Relaxed crystal structures

Al5N4 (P-3m1), relaxed in r2SCAN:
{"group": "P-3m1", "cell": {"a": 2.859, "c": 11.643}, "sites": [["Al", "1a", 0, 0, 0], ["Al", "2d", "1/3", "2/3", 0.1998], ["Al", "2d", "1/3", "2/3", 0.4099], ["N", "2c", 0, 0, 0.3038], ["N", "2d", "1/3", "2/3", 0.8998]]}

Al5N4 (P63mc), relaxed in r2SCAN:
{"group": "P6_3mc", "cell": {"a": 3.093, "c": 24.417}, "sites": [["Al", "2b", "1/3", "2/3", 0], ["N", "2b", "1/3", "2/3", 0.0782], ["Al", "2b", "1/3", "2/3", 0.6026], ["N", "2b", "1/3", "2/3", 0.6802], ["Al", "2b", "1/3", "2/3", 0.205], ["N", "2b", "1/3", "2/3", 0.2825], ["Al", "2b", "1/3", "2/3", 0.8073], ["N", "2b", "1/3", "2/3", 0.885], ["Al", "2b", "1/3", "2/3", 0.412]]}

Al5N4 (P3m1), relaxed in r2SCAN:
{"group": "P3m1", "cell": {"a": 3.099, "c": 12.593}, "sites": [["Al", "1a", 0, 0, 0], ["N", "1a", 0, 0, 0.1525], ["Al", "1b", "1/3", "2/3", 0.1983], ["N", "1b", "1/3", "2/3", 0.3493], ["Al", "1a", 0, 0, 0.3964], ["N", "1a", 0, 0, 0.5473], ["Al", "1b", "1/3", "2/3", 0.5945], ["N", "1b", "1/3", "2/3", 0.7455], ["Al", "1a", 0, 0, 0.7936]]}

Al5N4 (I-4), relaxed in r2SCAN:
{"group": "I-4", "cell": {"a": 6.81, "c": 4.453}, "sites": [["Al", "2c", 0, 0.5, 0.25], ["Al", "8g", 0.1929, 0.9108, 0.2776], ["N", "8g", 0.1862, 0.3812, -0.002]]}

Al5N4 (P3m1), relaxed in r2SCAN:
{"group": "P3m1", "cell": {"a": 3.097, "c": 97.354}, "sites": [["Al", "1a", 0, 0, 0], ["N", "1a", 0, 0, 0.0197], ["Al", "1b", "1/3", "2/3", 0.0257], ["N", "1b", "1/3", "2/3", 0.0452], ["Al", "1a", 0, 0, 0.0513], ["N", "1a", 0, 0, 0.0708], ["Al", "1b", "1/3", "2/3", 0.0769], ["N", "1b", "1/3", "2/3", 0.0964], ["Al", "1a", 0, 0, 0.1026], ["N", "1a", 0, 0, 0.122], ["Al", "1b", "1/3", "2/3", 0.1282], ["N", "1b", "1/3", "2/3", 0.1477], ["Al", "1a", 0, 0, 0.1538], ["N", "1a", 0, 0, 0.1733], ["Al", "1b", "1/3", "2/3", 0.1794], ["N", "1b", "1/3", "2/3", 0.1989], ["Al", "1a", 0, 0, 0.205], ["N", "1a", 0, 0, 0.2245], ["Al", "1b", "1/3", "2/3", 0.2307], ["N", "1b", "1/3", "2/3", 0.2501], ["Al", "1a", 0, 0, 0.2563], ["N", "1a", 0, 0, 0.2758], ["Al", "1b", "1/3", "2/3", 0.2819], ["N", "1b", "1/3", "2/3", 0.3014], ["Al", "1a", 0, 0, 0.3075], ["N", "1a", 0, 0, 0.327], ["Al", "1b", "1/3", "2/3", 0.3331], ["N", "1b", "1/3", "2/3", 0.3526], ["Al", "1a", 0, 0, 0.3588], ["N", "1a", 0, 0, 0.3783], ["Al", "1b", "1/3", "2/3", 0.3844], ["N", "1b", "1/3", "2/3", 0.4039], ["Al", "1a", 0, 0, 0.41], ["N", "1a", 0, 0, 0.4295], ["Al", "1b", "1/3", "2/3", 0.4356], ["N", "1b", "1/3", "2/3", 0.4551], ["Al", "1a", 0, 0, 0.4612], ["N", "1a", 0, 0, 0.4807], ["Al", "1b", "1/3", "2/3", 0.4869], ["N", "1b", "1/3", "2/3", 0.5064], ["Al", "1a", 0, 0, 0.5125], ["N", "1a", 0, 0, 0.532], ["Al", "1b", "1/3", "2/3", 0.5381], ["N", "1b", "1/3", "2/3", 0.5576], ["Al", "1a", 0, 0, 0.5637], ["N", "1a", 0, 0, 0.5832], ["Al", "1b", "1/3", "2/3", 0.5894], ["N", "1b", "1/3", "2/3", 0.6088], ["Al", "1a", 0, 0, 0.615], ["N", "1a", 0, 0, 0.6345], ["Al", "1b", "1/3", "2/3", 0.6406], ["N", "1b", "1/3", "2/3", 0.6601], ["Al", "1a", 0, 0, 0.6662], ["N", "1a", 0, 0, 0.6857], ["Al", "1b", "1/3", "2/3", 0.6918], ["N", "1b", "1/3", "2/3", 0.7113], ["Al", "1a", 0, 0, 0.7175], ["N", "1a", 0, 0, 0.737], ["Al", "1b", "1/3", "2/3", 0.7431], ["N", "1b", "1/3", "2/3", 0.7626], ["Al", "1a", 0, 0, 0.7687], ["N", "1a", 0, 0, 0.7882], ["Al", "1b", "1/3", "2/3", 0.7943], ["N", "1b", "1/3", "2/3", 0.8139], ["Al", "1a", 0, 0, 0.8202], ["Al", "1a", 0, 0, 0.8475], ["Al", "1b", "1/3", "2/3", 0.8689], ["Al", "1c", "2/3", "1/3", 0.8909], ["Al", "1a", 0, 0, 0.9124], ["Al", "1b", "1/3", "2/3", 0.9343], ["Al", "1c", "2/3", "1/3", 0.9563], ["Al", "1b", "1/3", "2/3", 0.9788]]}

Al5N4 (Cmc21), relaxed in r2SCAN:
{"group": "Cmc2_1", "cell": {"a": 3.083, "b": 26.44, "c": 4.995}, "sites": [["Al", "4a", 0, 0.0339, 0.0036], ["N", "4a", 0, 0.0338, 0.3841], ["Al", "4a", 0, 0.568, 0.504], ["N", "4a", 0, 0.5681, 0.8839], ["Al", "4a", 0, 0.6359, 0.0035], ["N", "4a", 0, 0.6357, 0.3815], ["Al", "4a", 0, 0.1712, 0.5], ["N", "4a", 0, 0.1689, 0.8802], ["Al", "4a", 0, 0.2394, 0.9349]]}

Al5N4 (Cm), relaxed in r2SCAN:
{"group": "Cm", "cell": {"a": 104.76, "b": 3.091, "c": 4.97, "beta": 90.03}, "sites": [["Al", "2a", 0.9995, 0, 0], ["N", "2a", -0.0007, 0, 0.3814], ["Al", "2a", 0.5078, 0, 0.5011], ["N", "2a", 0.5083, 0, 0.881], ["Al", "2a", 0.5254, 0, 0.0026], ["N", "2a", 0.5251, 0, 0.3837], ["Al", "2a", 0.0337, 0, 0.5022], ["N", "2a", 0.0339, 0, 0.8839], ["Al", "2a", 0.051, 0, 0.0025], ["N", "2a", 0.0509, 0, 0.3842], ["Al", "2a", 0.5595, 0, 0.5026], ["N", "2a", 0.5596, 0, 0.8843], ["Al", "2a", 0.5767, 0, 0.0028], ["N", "2a", 0.5767, 0, 0.3845], ["Al", "2a", 0.0853, 0, 0.5028], ["N", "2a", 0.0853, 0, 0.8845], ["Al", "2a", 0.1024, 0, 0.003], ["N", "2a", 0.1024, 0, 0.3847], ["Al", "2a", 0.611, 0, 0.5031], ["N", "2a", 0.6111, 0, 0.8848], ["Al", "2a", 0.6282, 0, 0.0033], ["N", "2a", 0.6281, 0, 0.385], ["Al", "2a", 0.1368, 0, 0.5033], ["N", "2a", 0.1368, 0, 0.8851], ["Al", "2a", 0.1539, 0, 0.0035], ["N", "2a", 0.1539, 0, 0.3852], ["Al", "2a", 0.6625, 0, 0.5036], ["N", "2a", 0.6625, 0, 0.8853], ["Al", "2a", 0.6797, 0, 0.0037], ["N", "2a", 0.6796, 0, 0.3855], ["Al", "2a", 0.1883, 0, 0.5038], ["N", "2a", 0.1883, 0, 0.8855], ["Al", "2a", 0.2054, 0, 0.004], ["N", "2a", 0.2054, 0, 0.3857], ["Al", "2a", 0.714, 0, 0.5041], ["N", "2a", 0.714, 0, 0.8858], ["Al", "2a", 0.7311, 0, 0.0042], ["N", "2a", 0.7311, 0, 0.3859], ["Al", "2a", 0.2397, 0, 0.5043], ["N", "2a", 0.2398, 0, 0.886], ["Al", "2a", 0.2569, 0, 0.0044], ["N", "2a", 0.2568, 0, 0.3861], ["Al", "2a", 0.7655, 0, 0.5045], ["N", "2a", 0.7655, 0, 0.8862], ["Al", "2a", 0.7826, 0, 0.0046], ["N", "2a", 0.7826, 0, 0.3864], ["Al", "2a", 0.2912, 0, 0.5047], ["N", "2a", 0.2912, 0, 0.8864], ["Al", "2a", 0.3084, 0, 0.0049], ["N", "2a", 0.3083, 0, 0.3866], ["Al", "2a", 0.8169, 0, 0.5049], ["N", "2a", 0.817, 0, 0.8866], ["Al", "2a", 0.8341, 0, 0.005], ["N", "2a", 0.834, 0, 0.3868], ["Al", "2a", 0.3426, 0, 0.5052], ["N", "2a", 0.3428, 0, 0.8869], ["Al", "2a", 0.3599, 0, 0.0051], ["N", "2a", 0.3597, 0, 0.3868], ["Al", "2a", 0.8683, 0, 0.5058], ["N", "2a", 0.8686, 0, 0.8868], ["Al", "2a", 0.8858, 0, 0.0044], ["N", "2a", 0.8853, 0, 0.3842], ["Al", "2a", 0.3941, 0, 0.5037], ["N", "2a", 0.3943, 0, 0.8841], ["Al", "2a", 0.4126, 0, 0.9236], ["Al", "2a", 0.9164, 0, 0.4003], ["Al", "2a", 0.4366, 0, 0.2357], ["Al", "2a", 0.9358, 0, 0.7529], ["Al", "2a", 0.4575, 0, 0.5813], ["Al", "2a", 0.9573, 0, 0.0983], ["Al", "2a", 0.4772, 0, 0.9209], ["Al", "2a", 0.981, 0, 0.4271]]}

Al5N4 (I-4m2), relaxed in r2SCAN:
{"group": "I-4m2", "cell": {"a": 3.075, "c": 86.34}, "sites": [["Al", "2a", 0, 0, 0], ["Al", "2c", 0, 0.5, 0.25], ["Al", "4e", 0, 0, 0.0509], ["Al", "4e", 0, 0, 0.1017], ["Al", "4e", 0, 0, 0.1526], ["Al", "4e", 0, 0, 0.2037], ["Al", "4e", 0, 0, 0.322], ["Al", "4e", 0, 0, 0.3729], ["Al", "4e", 0, 0, 0.4237], ["Al", "4e", 0, 0, 0.4746], ["Al", "4f", 0, 0.5, 0.729], ["N", "4f", 0, 0.5, 0.0381], ["N", "4f", 0, 0.5, 0.089], ["N", "4f", 0, 0.5, 0.1399], ["N", "4f", 0, 0.5, 0.1907], ["N", "4f", 0, 0.5, 0.5127], ["N", "4f", 0, 0.5, 0.5636], ["N", "4f", 0, 0.5, 0.6144], ["N", "4f", 0, 0.5, 0.6653]]}
